Relaxed surfaces of TeF8Xe (R-3)

Miller indices refer to the conventional cell with roughly a = 7.7 Å, c = 11.1 Å. A slab's termination, or an adsorbate's site, needn't be the most stable one. Unless it was free, the lattice is the bulk crystal's, which may come from another functional.

A (02-21) slab (32 F, 4 Te and 4 Xe atoms), relaxed in r2SCAN+rVV10 with the first 15 atoms held:
40
Lattice="7.6239 0 0 -3.8119 7.7071 0 0 0 27.5133" pbc="T T F"
F -1.506 4.807 11.62
Te 0 5.822 11.882
F 1.506 6.837 12.144
F 0.787 4.451 12.814
F 3.812 1.503 12.891
F -0.719 6.447 13.45
F 0.719 0.4 13.478
Xe 3.812 3.424 13.464
F 3.812 5.344 14.036
F -0.787 2.396 14.113
F 6.118 0.01 14.784
Te 0 1.025 15.046
F 1.506 2.04 15.307
F -3.025 7.362 15.978
F 0 4.414 16.055
F 4.235 2.853 6.916
F 2.717 4.609 8.08
F 2.196 2.075 8.297
Te 3.658 3.138 8.635
F 5.135 4.168 8.954
F 4.582 1.644 9.185
F -0.191 2.528 10.164
Xe -0.086 0.534 10.291
F 0.716 5.205 10.312
F 3.066 3.378 10.355
F 3.829 6.247 10.44
F -0.784 7.204 10.958
F -0.733 1.655 16.607
F 4.837 4.374 16.68
Xe -0.045 6.299 16.716
F 3.696 0.498 17.34
F 2.677 3.261 17.533
F 3.049 5.796 17.921
Te 3.997 4.27 18.309
F 4.944 2.75 18.71
F 0.256 3.837 19.068
F -2.306 5.289 19.061
Xe 0.431 1.924 19.643
F 3.147 4.145 19.932
F 0.587 0.019 20.216

A (12-32) slab (40 F, 5 Te and 5 Xe atoms), relaxed in r2SCAN+rVV10 with the first 16 atoms held:
50
Lattice="8.5982 0 0 0.9192 9.5022 0 0 0 26.9723" pbc="T T F"
F 1.596 6.423 11.701
F 5.258 8.281 11.653
F 7.399 5.69 12.034
F 8.256 1.407 12.663
F 5.46 0.675 12.996
F 2.718 8.319 13.044
F 3.416 5.835 13.433
Xe 1.379 2.02 13.486
Te 1.838 6.771 13.486
F 8.859 7.707 13.539
F 0.958 5.222 13.928
F 5.895 3.365 13.976
F 3.1 2.632 14.309
F 4.876 7.851 14.939
F 7.017 5.261 15.319
F 2.08 7.118 15.272
F 0.798 1.948 7.515
F 1.715 4.336 7.987
F 3.15 8.859 8.446
F 3.07 2.259 8.733
Xe 1.565 7.691 8.792
Te 1.362 2.854 9.009
F 8.574 6.52 9.15
F 8.24 3.445 9.267
F 5.911 9.456 9.436
F 4.356 4.856 9.564
F 0.98 1.382 10.045
F 1.878 3.747 10.528
F 6.121 1.866 10.766
Xe 5.892 5.259 10.79
Te 5.245 0.317 11.214
F 7.738 8.88 11.164
F 3.655 1.243 11.261
F 7.7 2.796 15.711
Te 6.111 3.722 15.758
F 4.537 4.662 15.808
F 5.234 2.173 16.206
Xe 6.383 8.282 16.182
F 0.879 0.292 16.444
F 1.777 2.657 16.928
F 7.919 8.686 17.409
F 6.364 4.086 17.536
F 3.116 0.595 17.706
F 3.7 7.021 17.822
Te 1.395 1.186 17.964
F 8.286 1.78 18.239
Xe 2.111 5.851 18.18
F 0.526 4.683 18.526
F 1.961 9.205 18.985
F 1.959 2.091 19.457

A (41-50) slab (64 F, 8 Te and 8 Xe atoms), relaxed in r2SCAN+rVV10 with the first 40 atoms held:
80
Lattice="11.0792 0 0 -3.6931 11.6457 0 0 0 27.2066" pbc="T T F"
F 6.339 5.116 11.166
F 4.741 9.805 11.196
F 8.434 3.629 11.412
Xe -1.847 8.318 11.442
F 0.157 8.318 11.442
Te 3.693 8.318 11.442
F 7.229 8.318 11.442
F 2.646 1.362 11.472
F 2.646 6.832 11.689
F 1.047 11.521 11.719
F 4.741 2.318 12.636
F 2.646 9.275 12.606
F 0.157 0.832 12.883
Te 3.693 0.832 12.883
F 7.229 0.832 12.883
Xe 9.233 0.832 12.883
F -1.047 5.521 12.913
F 4.741 7.788 12.853
F -1.047 10.991 13.129
F 1.047 4.034 13.16
F 2.646 1.789 14.047
F 1.047 6.478 14.077
F 4.741 0.302 14.294
Te 0 4.991 14.324
F 3.536 4.991 14.324
Xe 5.54 4.991 14.324
F 7.543 4.991 14.324
F 6.339 9.68 14.354
F -1.047 3.504 14.57
F 8.434 8.193 14.6
F -1.047 5.948 15.488
F -2.646 10.637 15.518
F 1.047 4.461 15.734
F 6.339 2.194 15.795
F -0.157 9.15 15.764
Xe 1.847 9.15 15.764
F 3.85 9.15 15.764
Te 7.386 9.15 15.764
F 8.434 0.707 16.041
F 6.339 7.664 16.011
F 9.294 0.601 7.104
F -3.252 11.038 7.631
F 6.249 1.065 7.749
F 5.577 9.966 8.358
Xe 4.635 0.209 8.556
F 6.289 4.638 8.609
Te 6.387 11.592 8.622
F 8.451 3.215 8.837
F -0.186 1.573 8.901
F -0.682 10.981 9.354
F 8.635 0.498 9.615
F 3.713 3.462 9.624
F 8.4 5.639 9.73
Xe 1.824 4.068 9.93
Te 7.374 4.141 9.998
F 2.642 8.86 10.037
F 7.188 10.962 10.148
F -0.057 4.663 10.235
F 6.356 2.643 10.282
F 4.732 7.365 10.271
F 8.417 3.18 16.924
F 6.347 10.103 16.936
F 3.75 1.16 16.971
F 3.891 6.506 17.058
Te 7.398 1.682 17.208
F -2.642 8.609 17.17
Xe 1.869 1.754 17.276
F 6.372 0.183 17.476
F -0.02 2.361 17.583
F 6.137 5.324 17.592
F 0.682 6.487 17.853
F 3.879 4.25 18.306
F 6.322 2.607 18.369
F 8.483 1.184 18.598
Te 4.692 5.877 18.585
Xe -0.942 5.614 18.65
F 5.502 7.503 18.849
F 8.523 4.758 19.458
F 3.252 6.431 19.576
F 5.479 5.222 20.103

A (3-2-12) slab (40 F, 5 Te and 5 Xe atoms), relaxed in r2SCAN+rVV10 with the first 18 atoms held:
50
Lattice="8.5982 0 0 -0.9192 9.5022 0 0 0 26.1135" pbc="T T F"
F 7.399 0.427 11.604
F 5.46 4.18 11.628
F 3.641 6.008 11.693
F 0.039 7.98 11.701
F 6.098 6.658 12.138
F 2.497 8.63 12.145
F 1.596 0.956 12.211
F -0.342 4.709 12.234
Xe 1.379 4.097 13.057
Te 0.919 8.848 13.057
F 3.1 3.485 13.88
F 1.161 7.238 13.903
F 5.258 1.536 13.976
F -0.658 9.067 13.968
F 2.718 0.215 14.413
F 7.715 2.186 14.42
F 5.895 4.015 14.486
F 3.957 7.768 14.509
F 1.045 4.97 6.016
F 2.686 6.194 7.579
F 0.146 6.725 7.705
Te 1.168 5.201 7.834
F 2.171 3.667 7.964
F -0.358 4.213 8.047
F 8.318 1.475 8.709
Xe 1.332 0.305 8.931
F 1.998 8.609 9.179
F 4.339 4.918 9.434
F 1.298 5.436 9.651
F 6.802 5.6 9.877
F 4.94 7.395 9.933
F 4.002 1.843 9.999
Xe 5.71 1.121 10.764
Te 5.222 5.791 10.783
Te 6.134 2.403 15.33
Xe 5.645 7.074 15.349
F 7.353 6.351 16.115
F 6.416 0.799 16.18
F 4.554 2.594 16.236
F 1.459 2.759 16.462
F 7.017 3.277 16.679
F -0.16 9.088 16.934
Xe 1.425 7.89 17.183
F 3.037 6.72 17.404
F 3.115 3.981 18.066
F 0.587 4.527 18.149
Te 1.59 2.993 18.28
F 2.612 1.469 18.408
F 0.071 2 18.535
F 1.713 3.225 20.097

A (21-31) slab (40 F, 5 Te and 5 Xe atoms), relaxed in r2SCAN+rVV10 with the first 19 atoms held:
50
Lattice="5.7457 0 0 2.0632 13.2897 0 0 0 27.3701" pbc="T T F"
F 1.029 1.182 11.465
F 4.776 2.769 12.011
F 2.961 5.567 12.028
F 7.106 10.79 12.019
Xe 4.248 7.037 12.468
F 1.391 3.285 12.917
F 5.536 8.508 12.908
F 3.721 11.306 12.924
F 7.468 12.893 13.47
Te 2.063 11.103 13.685
F 2.404 9.313 13.9
F 6.151 10.9 14.446
F 2.273 0.408 14.462
F 6.418 5.631 14.454
Xe 3.561 1.879 14.902
F 4.848 3.349 15.343
F 3.033 6.147 15.359
F 2.766 11.416 15.351
F 6.78 7.734 15.905
F 6.745 7.283 7.04
F 3.077 8.302 8.206
F 6.474 9.383 8.537
Te 1.44 7.705 8.77
F 2.143 6.028 9.007
F 5.541 7.095 9.321
F 5.717 2.655 9.591
F 3.464 10.675 9.788
Xe 4.897 12.059 10.011
F 4.263 0.149 10.262
F 2.34 3.179 10.48
F 1.847 8.126 10.51
F 6.093 4.767 11.041
Te 0.688 2.973 11.247
Te 1.372 5.941 16.118
F 1.716 4.148 16.312
F 0.619 1.327 16.896
F 5.461 5.728 16.872
F 6.195 11.821 17.395
F 3.908 8.525 17.478
Xe 5.061 10.173 17.457
F 2.079 6.245 17.78
F 2.578 2.287 18.289
F 5.924 3.251 18.598
Te 0.933 1.577 18.688
F 3.745 13.192 18.779
F 5.035 0.867 19.081
F 5.847 7.664 19.543
Xe 4.443 6.279 19.922
F 3.052 4.896 20.302
F 1.26 1.82 20.475

A (3-1-21) slab (40 F, 5 Te and 5 Xe atoms), relaxed in r2SCAN+rVV10 with the first 20 atoms held:
50
Lattice="5.7457 0 0 -2.0632 13.2897 0 0 0 26.9156" pbc="T T F"
F 2.713 5.696 11.552
F 2.097 8.539 11.582
F 4.355 1.962 12.019
F -0.672 4.767 12.025
F -1.034 7.322 11.968
Xe 0.81 10.01 12.022
F 2.654 12.697 12.076
F 0.97 1.033 12.492
F -0.478 11.48 12.462
Te 5.058 0.785 13.239
F 3.4 0.537 13.986
F 2.785 3.38 14.016
F 5.399 2.163 14.403
Xe 1.497 4.851 14.456
F 3.342 7.539 14.51
F 2.979 10.093 14.454
F 3.698 12.898 14.459
F 0.21 6.321 14.897
F -0.406 9.164 14.926
Te 3.683 8.916 15.674
F 2.664 11.746 6.847
F 3.316 9.274 7.325
F -0.624 11.13 7.394
Te 3.504 10.866 8.216
F 2.955 0.087 8.741
F 1.888 10.58 9.038
F 3.701 12.448 9.13
Xe 2.097 1.714 9.537
F 3.652 7.102 9.577
F -1.396 9.994 9.597
F 4.05 4.54 9.654
F 0.274 6.189 10.048
F 1.231 3.325 10.343
Te 4.368 5.941 10.803
F 2.019 8.662 16.403
F 3.989 10.308 16.834
F 3.593 5.042 16.935
F 4.402 7.764 16.906
F 1.1 11.416 16.868
Xe 0.221 13.212 17.083
F 1.428 1.722 17.256
F 4.361 2.631 17.451
F 0.343 4.577 17.471
Te 4.496 4.244 18.321
F 1.832 7.543 19.123
F 2.905 3.919 19.172
F 4.628 5.861 19.18
Xe 0.748 9.214 19.286
F -0.333 10.895 19.465
F -0.348 3.43 19.695

A (2-1-13) slab (32 F, 4 Te and 4 Xe atoms), relaxed in r2SCAN+rVV10 with the first 20 atoms held:
40
Lattice="5.7457 0 0 0.6877 12.1978 0 0 0 26.3223" pbc="T T F"
F 3.721 8.733 10.806
F 3.648 3.895 10.989
Te 2.063 8.003 11.102
F 6.224 12.111 11.215
F 6.151 7.274 11.398
Xe 4.936 4.429 12.428
F 2.766 6.861 12.355
F 1.722 9.253 12.402
F 1.36 1.997 12.502
F 3.092 11.804 12.455
F 3.721 1.585 13.459
F 4.336 8.946 13.642
Te 2.063 0.856 13.755
F 0.478 4.963 13.867
F 0.406 0.126 14.051
F 3.454 11.912 15.008
F 1.722 2.105 15.055
F 3.092 4.656 15.107
Xe 5.624 9.48 15.081
F 2.048 7.048 15.154
F 1.816 2.117 6.927
F 0.617 4.417 7.106
F 2.962 4.085 8.166
Te 1.346 3.233 8.302
F 5.465 2.383 8.435
F 3.493 11.427 8.368
F 2.039 2.038 9.51
F 0.858 4.343 9.683
F 2.388 6.762 9.792
F 1.338 9.132 9.847
Xe 4.87 11.765 9.771
F 4.377 6.636 16.164
Te 2.715 5.888 16.416
F 1.239 10.01 16.45
F 1.062 5.141 16.669
F 4.941 11.875 17.385
Xe 0.094 0.858 17.697
F 3.432 4.759 17.67
F 2.357 7.124 17.722
F 1.663 2.061 17.996

A (10-11) slab (24 F, 3 Te and 3 Xe atoms), relaxed in r2SCAN+rVV10 with the first 15 atoms held:
30
Lattice="5.7457 0 0 -0.6877 5.7044 0 0 0 31.1451" pbc="T T F"
F 3.4 0.066 11.581
F 5.073 4.729 11.613
F 5.399 1.359 12.652
F 2.785 2.625 12.822
Xe 1.497 3.767 13.847
F 0.21 4.909 14.873
F 4.029 0.47 15.043
F 0.282 1.763 16.114
F 3.667 2.805 16.082
Te 4.37 1.22 16.683
F 2.713 0.676 17.253
F 4.386 5.339 17.284
F 4.711 1.969 18.323
F 2.097 3.235 18.493
Xe 0.81 4.377 19.519
F 3.52 1.88 7.35
Xe 2.179 3.15 8.112
F 0.844 4.418 8.904
F 4.035 5.564 9.373
F 0.971 1.157 10.448
F 4.352 2.197 10.413
Te 5.057 0.611 11.01
F -0.477 5.53 20.531
F 3.359 1.042 20.811
F 5.289 2.438 21.867
F 2.855 3.323 21.907
Te 3.683 1.777 22.461
F 4.501 0.238 23.025
F 2.069 1.131 23.051
F 3.981 2.541 24.102

A (2-1-16) slab (56 F, 7 Te and 7 Xe atoms), relaxed in r2SCAN+rVV10 with the first 30 atoms held:
70
Lattice="9.5466 0 0 -3.4581 11.7176 0 0 0 27.8773" pbc="T T F"
F -1.197 4.134 11.901
F -0.048 6.477 11.871
F 6.887 8.867 11.991
F 1.262 1.824 12.135
Xe 0.487 9.668 12.277
Te 5.261 9.668 12.277
F 3.17 5.793 12.418
F 3.634 10.469 12.563
F 4.481 1.14 12.682
F 5.63 3.483 12.653
F 6.04 10.754 13.533
F 4.891 8.411 13.563
F 6.887 1.426 13.653
F 7.351 6.101 13.797
Xe 0.487 2.227 13.939
Te 5.261 2.227 13.939
F -0.288 10.07 14.08
F 3.634 3.028 14.225
F 1.023 5.417 14.344
F 2.172 7.76 14.315
F 4.891 0.971 15.224
F 6.04 3.314 15.195
F 3.429 5.703 15.314
F 3.893 10.378 15.459
Te 1.802 6.504 15.6
Xe 6.576 6.504 15.6
F -0.288 2.63 15.742
F 0.176 7.305 15.886
F 2.172 0.32 15.977
F -2.435 9.694 16.006
F 1.269 1.626 7.107
F 3.534 0.617 7.847
F 4.497 11.517 8.285
F -2.133 11.069 8.365
Te 1.959 1.037 8.7
F 4.852 4.92 8.885
F 2.605 2.719 9.043
Xe 6.629 0.959 9.211
F 8.037 4.25 9.343
F -0.357 6.582 9.302
F 0.39 1.495 9.534
F 5.29 2.124 10.151
F 2.673 0.418 10.275
F 0.846 4.551 10.384
F 1.294 9.285 10.489
Xe 3.999 5.336 10.631
Te -0.784 5.368 10.605
F 7.133 6.179 10.83
F 4.499 8.591 11.002
F 5.642 10.918 10.989
F 1.421 5.253 16.888
F 2.564 7.581 16.875
F -0.07 9.992 17.047
Xe 3.064 10.835 17.246
Te -1.7 10.803 17.272
F 5.769 6.887 17.388
F -3.33 11.62 17.494
F 7.848 4.035 17.602
F 5.231 2.33 17.727
F 0.585 2.959 18.343
F 2.484 0.204 18.534
F -2.127 9.589 18.576
Xe 3.892 3.495 18.666
F 7.916 1.735 18.835
F 2.211 11.251 18.992
Te -0.985 3.417 19.178
F -0.351 5.103 19.512
F 2.566 4.655 19.593
F 6.987 3.837 20.03
F -0.294 2.828 20.771

A (21-34) slab (48 F, 6 Te and 6 Xe atoms), relaxed in r2SCAN+rVV10 with the first 24 atoms held:
60
Lattice="5.7457 0 0 -1.3755 17.4508 0 0 0 27.1592" pbc="T T F"
F 2.025 8.824 11.161
F 2.097 5.446 11.311
F 0.21 1.544 12.14
F -1.093 15.616 12.29
F 4.024 9.698 12.593
F 2.292 16.612 12.599
F 3.342 2.686 12.712
Xe 0.81 6.192 12.653
F 3.698 13.223 12.706
Te 2.995 14.917 12.653
F 1.337 14.219 13.015
F 1.41 10.84 13.165
F -0.478 6.939 13.994
F 5.34 3.56 14.144
F 3.336 15.093 14.447
Te 3.683 2.861 14.507
F 2.979 4.556 14.453
Xe 0.122 11.587 14.507
F 4.386 1.167 14.56
F 2.654 8.081 14.566
F 2.025 2.162 14.869
F 0.722 16.235 15.019
F 4.58 12.333 15.848
F 4.652 8.955 15.998
F 4.086 4.178 7.043
F 2.366 12.327 7.756
F 0.204 5.199 8.54
F 5.236 2.722 8.847
Te 4.358 4.337 8.849
F 3.489 5.949 8.835
Xe 0.819 12.925 8.865
F 3.346 9.381 9.002
F 2.773 3.465 9.164
F 2.832 0.092 9.483
F -0.716 13.509 10.019
F -0.425 10.273 10.432
F 4.658 4.468 10.655
Xe 1.509 0.818 10.791
F 4.415 7.873 10.818
Te 3.669 9.554 10.798
F 2.937 11.233 10.77
F 2.654 14.749 10.86
F 4.024 3.03 16.3
F 2.262 9.906 16.341
F 3.74 6.546 16.389
Te 3.008 8.225 16.361
Xe -0.577 16.961 16.368
F 2.019 13.311 16.504
F 1.356 7.506 16.727
F 1.648 4.27 17.14
F 5.221 0.236 17.676
F 3.905 14.314 17.996
F 3.331 8.398 18.157
Xe 0.113 4.853 18.294
F 3.189 11.829 18.324
Te 2.319 13.442 18.31
F 1.441 15.057 18.312
F 0.728 12.58 18.619
F 4.312 5.452 19.403
F 2.591 13.601 20.117

A (11-23) slab (32 F, 4 Te and 4 Xe atoms), relaxed in r2SCAN+rVV10 with the first 19 atoms held:
40
Lattice="5.7457 0 0 -0.6877 12.1978 0 0 0 26.8229" pbc="T T F"
F 4.386 6.32 11.398
F -0.406 8.749 11.351
F 2.097 3.895 11.49
Te 3.683 8.003 11.603
F -0.478 12.111 11.716
F 2.979 9.686 11.808
F 2.025 7.257 11.855
F 3.342 0.955 12.455
Xe 0.81 4.429 12.929
F 4.024 7.904 13.403
F 5.34 1.601 14.004
F 1.41 8.946 14.143
F 3.698 11.371 14.051
Te 3.683 0.856 14.255
F 5.268 4.963 14.368
F 2.025 0.11 14.507
F 2.979 2.538 14.46
F 2.654 6.005 15.107
Xe 0.122 9.48 15.582
F 4.083 3.391 7.041
F 5.236 1.653 8.576
F 0.194 4.149 8.696
Te 4.351 3.241 8.849
F 2.203 11.296 8.858
F 2.766 2.327 9.009
F 3.475 4.829 9.107
F 3.37 8.09 9.799
Xe 0.847 11.7 10.262
F 4.648 3.064 10.652
F 4.023 0.749 16.053
F 3.762 4.175 16.626
F 4.594 6.644 16.729
Te 2.971 5.803 16.905
F 4.55 10.014 16.984
F 1.645 1.824 17.092
F 1.337 4.98 17.078
F 2.171 7.431 17.204
Xe 0.109 2.181 18.334
F 3.257 5.623 18.706
F 4.306 2.555 19.534
